Relaxed structures from a DFT study of the reaction H* + H* → H2(g) (recombinative desorption) at the two atoms of one dimer (Ge-H and Ge-H) on H-covered Ge(001)-2×1, strained by −3.0% in its plane

They can include metastable forms and reference structures, such as a clean host or a free molecule. Learned potentials proposed many of the starting structures, and made any amorphous part.

A slab (Ge112H48), relaxed in r2SCAN+rVV10 with the first 64 atoms held:
160
Lattice="15.5209 0 0 0 15.5209 0 0 0 25" pbc="T T F"
H 1.94 0.792 6
H 5.82 0.792 6
H 9.701 0.792 6
H 13.581 0.792 6
H 1.94 3.088 6
H 5.82 3.088 6
H 9.701 3.088 6
H 13.581 3.088 6
H 1.94 4.672 6
H 5.82 4.672 6
H 9.701 4.672 6
H 13.581 4.672 6
H 1.94 6.968 6
H 5.82 6.968 6
H 9.701 6.968 6
H 13.581 6.968 6
H 1.94 8.552 6
H 5.82 8.552 6
H 9.701 8.552 6
H 13.581 8.552 6
H 1.94 10.849 6
H 5.82 10.849 6
H 9.701 10.849 6
H 13.581 10.849 6
H 1.94 12.433 6
H 5.82 12.433 6
H 9.701 12.433 6
H 13.581 12.433 6
H 1.94 14.729 6
H 5.82 14.729 6
H 9.701 14.729 6
H 13.581 14.729 6
Ge 1.94 1.94 7.026
Ge 5.82 1.94 7.026
Ge 9.701 1.94 7.026
Ge 13.581 1.94 7.026
Ge 1.94 5.82 7.026
Ge 5.82 5.82 7.026
Ge 9.701 5.82 7.026
Ge 13.581 5.82 7.026
Ge 1.94 9.701 7.026
Ge 5.82 9.701 7.026
Ge 9.701 9.701 7.026
Ge 13.581 9.701 7.026
Ge 1.94 13.581 7.026
Ge 5.82 13.581 7.026
Ge 9.701 13.581 7.026
Ge 13.581 13.581 7.026
Ge 0 1.94 8.47
Ge 3.88 1.94 8.47
Ge 7.76 1.94 8.47
Ge 11.641 1.94 8.47
Ge 0 5.82 8.47
Ge 3.88 5.82 8.47
Ge 7.76 5.82 8.47
Ge 11.641 5.82 8.47
Ge 0 9.701 8.47
Ge 3.88 9.701 8.47
Ge 7.76 9.701 8.47
Ge 11.641 9.701 8.47
Ge 0 13.581 8.47
Ge 3.88 13.581 8.47
Ge 7.76 13.581 8.47
Ge 11.641 13.581 8.47
Ge 3.909 0 9.908
Ge 7.731 0 9.908
Ge 11.669 0 9.908
Ge 15.492 0 9.908
Ge 3.909 3.88 9.908
Ge 7.732 3.88 9.908
Ge 11.669 3.88 9.908
Ge 15.492 3.88 9.908
Ge 3.909 7.76 9.908
Ge 7.731 7.761 9.908
Ge 11.669 7.76 9.908
Ge 15.492 7.761 9.908
Ge 3.909 11.641 9.909
Ge 7.732 11.641 9.908
Ge 11.669 11.64 9.908
Ge 15.492 11.641 9.908
Ge 1.94 0 11.278
Ge 9.7 0 11.278
Ge 1.94 3.88 11.278
Ge 9.7 3.88 11.278
Ge 1.94 7.76 11.278
Ge 9.7 7.761 11.278
Ge 1.94 11.641 11.278
Ge 9.701 11.641 11.278
Ge 5.82 0 11.424
Ge 13.581 0 11.424
Ge 5.82 3.88 11.424
Ge 13.581 3.88 11.424
Ge 5.82 7.76 11.424
Ge 13.581 7.76 11.424
Ge 5.82 11.641 11.424
Ge 13.581 11.641 11.424
Ge 1.94 1.94 12.68
Ge 9.7 1.94 12.68
Ge 1.94 5.82 12.68
Ge 9.7 5.82 12.68
Ge 1.94 9.701 12.68
Ge 9.7 9.701 12.68
Ge 1.94 13.581 12.68
Ge 9.7 13.581 12.68
Ge 5.82 1.94 12.908
Ge 13.581 1.94 12.908
Ge 5.82 5.82 12.908
Ge 13.581 5.82 12.908
Ge 5.82 9.701 12.908
Ge 13.581 9.701 12.908
Ge 5.82 13.581 12.908
Ge 13.581 13.581 12.908
Ge 0.095 1.94 14.247
Ge 3.785 1.94 14.247
Ge 7.855 1.94 14.247
Ge 11.546 1.94 14.247
Ge 0.095 5.821 14.247
Ge 3.785 5.82 14.247
Ge 7.855 5.82 14.247
Ge 11.546 5.82 14.247
Ge 0.095 9.701 14.247
Ge 3.785 9.7 14.247
Ge 7.855 9.701 14.247
Ge 11.545 9.701 14.247
Ge 0.095 13.581 14.247
Ge 3.785 13.581 14.247
Ge 7.855 13.581 14.247
Ge 11.546 13.581 14.247
Ge 0.7 0 15.553
Ge 3.181 0 15.553
Ge 8.46 0 15.553
Ge 10.941 0 15.553
Ge 0.699 3.88 15.553
Ge 3.18 3.88 15.553
Ge 8.46 3.88 15.553
Ge 10.941 3.88 15.553
Ge 0.699 7.761 15.553
Ge 3.18 7.76 15.553
Ge 8.46 7.76 15.553
Ge 10.941 7.761 15.553
Ge 0.7 11.641 15.553
Ge 3.181 11.64 15.553
Ge 8.46 11.641 15.553
Ge 10.941 11.641 15.553
H 0.12 0 16.975
H 3.76 0.001 16.976
H 7.88 -0.001 16.976
H 11.521 0 16.976
H 0.12 3.88 16.975
H 3.76 3.881 16.976
H 7.881 3.88 16.976
H 11.521 3.881 16.975
H 0.119 7.76 16.975
H 3.76 7.761 16.976
H 7.88 7.76 16.976
H 11.52 7.761 16.976
H 0.12 11.64 16.976
H 3.761 11.641 16.976
H 7.88 11.641 16.976
H 11.521 11.641 16.976
